Relaxed structures from a DFT study of gaseous InMe2(CH2Ph); name: (benzyl)dimethylindium

They can include metastable forms and fragments. An ion may have rearranged or come apart. Learned potentials proposed many of the starting structures.

The neutral form of InMe2(CH2Ph) (9 C, 13 H and 1 In atoms, singlet), relaxed in ωB97X-D3(BJ):
23
pbc="F F F"
In 1.216 1.427 0.372
C 3.141 0.633 -0.149
H 3.577 1.13 -1.028
H 3.838 0.748 0.697
H 3.053 -0.445 -0.36
C 0.299 3.17 -0.482
H 0.85 3.549 -1.355
H 0.246 3.975 0.27
H -0.732 2.936 -0.789
C -1.898 -0.296 0.18
C -2.506 -1.116 -0.771
C -1.916 -2.327 -1.142
C -0.709 -2.705 -0.55
C -0.102 -1.884 0.402
C -0.686 -0.665 0.794
C 0.009 0.255 1.755
H -2.371 0.65 0.463
H -3.452 -0.806 -1.226
H -2.393 -2.97 -1.887
H -0.235 -3.65 -0.829
H 0.844 -2.193 0.86
H -0.705 0.884 2.305
H 0.633 -0.299 2.47

The cation of InMe2(CH2Ph) (9 C, 13 H and 1 In atoms, charge +1, doublet), relaxed in ωB97X-D3(BJ):
23
pbc="F F F"
In 0.915 1.328 -0.335
C 2.353 -0.095 -0.862
H 3.126 0.368 -1.491
H 2.817 -0.504 0.047
H 1.869 -0.912 -1.415
C -0.074 3.174 -0.247
H 0.665 3.988 -0.231
H -0.703 3.24 0.65
H -0.704 3.287 -1.141
C -1.48 -0.037 0.076
C -1.741 -0.846 -1.027
C -1.125 -2.102 -1.147
C -0.246 -2.552 -0.146
C 0.049 -1.751 0.945
C -0.55 -0.459 1.089
C -0.169 0.411 2.142
H -2.016 0.909 0.201
H -2.454 -0.514 -1.786
H -1.345 -2.737 -2.009
H 0.214 -3.54 -0.233
H 0.745 -2.099 1.713
H -0.696 1.356 2.308
H 0.55 0.086 2.899

The anion of InMe2(CH2Ph) (9 C, 13 H and 1 In atoms, charge -1, doublet), relaxed in ωB97X-D3(BJ):
23
pbc="F F F"
In 0.926 -2.171 0.494
C 0.306 -2.398 -1.623
H -0.637 -2.964 -1.714
H 0.152 -1.399 -2.068
H 1.077 -2.924 -2.213
C 2.718 -0.873 0.659
H 2.514 0.095 0.167
H 3.593 -1.333 0.168
H 2.983 -0.675 1.712
C -1.726 0.364 -0.355
C -1.801 1.546 -1.089
C -1.046 2.666 -0.723
C -0.208 2.568 0.394
C -0.133 1.385 1.128
C -0.892 0.243 0.781
C -0.76 -1.028 1.515
H -2.312 -0.506 -0.669
H -2.458 1.593 -1.965
H -1.102 3.594 -1.302
H 0.401 3.427 0.696
H 0.542 1.323 1.988
H -1.666 -1.649 1.454
H -0.472 -0.883 2.566

The neutral form of InMe(CH2Ph) (8 C, 10 H and 1 In atoms, doublet), relaxed in ωB97X-D3(BJ):
19
pbc="F F F"
In -1.812 -1.383 1.631
C -0.715 0.039 2.872
H -0.424 0.896 2.242
H 0.206 -0.444 3.239
H -1.303 0.394 3.729
C 1.176 -0.334 -0.233
C 1.726 0.885 -0.625
C 1.023 1.735 -1.483
C -0.236 1.345 -1.946
C -0.784 0.124 -1.554
C -0.089 -0.744 -0.691
C -0.717 -2.007 -0.204
H 1.736 -0.988 0.445
H 2.714 1.176 -0.256
H 1.453 2.692 -1.789
H -0.797 1.998 -2.621
H -1.771 -0.172 -1.926
H -1.412 -2.451 -0.928
H 0.026 -2.762 0.097

The cation of InMe(CH2Ph) (8 C, 10 H and 1 In atoms, charge +1, singlet), relaxed in ωB97X-D3(BJ):
19
pbc="F F F"
In -1.162 -1.283 1.512
C -1.708 -0.501 3.366
H -1.149 -1.019 4.16
H -2.787 -0.648 3.523
H -1.473 0.573 3.391
C 1.528 -0.298 -0.526
C 2.14 0.901 -0.896
C 1.415 1.872 -1.591
C 0.078 1.639 -1.92
C -0.537 0.441 -1.552
C 0.186 -0.543 -0.859
C -0.494 -1.822 -0.408
H 2.11 -1.062 0.003
H 3.19 1.073 -0.647
H 1.896 2.809 -1.883
H -0.49 2.392 -2.473
H -1.581 0.26 -1.83
H -1.351 -2.106 -1.035
H 0.191 -2.679 -0.335

The anion of InMe(CH2Ph) (8 C, 10 H and 1 In atoms, charge -1, singlet), relaxed in ωB97X-D3(BJ):
19
pbc="F F F"
In -2.267 -0.843 1.5
C -0.61 -0.344 2.976
H 0.009 0.486 2.588
H 0.06 -1.213 3.13
H -1.011 -0.038 3.96
C 1.086 -0.079 -0.134
C 1.641 1.088 -0.653
C 1.025 1.775 -1.709
C -0.173 1.262 -2.22
C -0.733 0.095 -1.701
C -0.12 -0.628 -0.643
C -0.752 -1.803 -0.054
H 1.581 -0.59 0.697
H 2.575 1.472 -0.226
H 1.463 2.691 -2.115
H -0.683 1.782 -3.039
H -1.674 -0.284 -2.114
H -1.357 -2.385 -0.763
H -0.062 -2.442 0.518
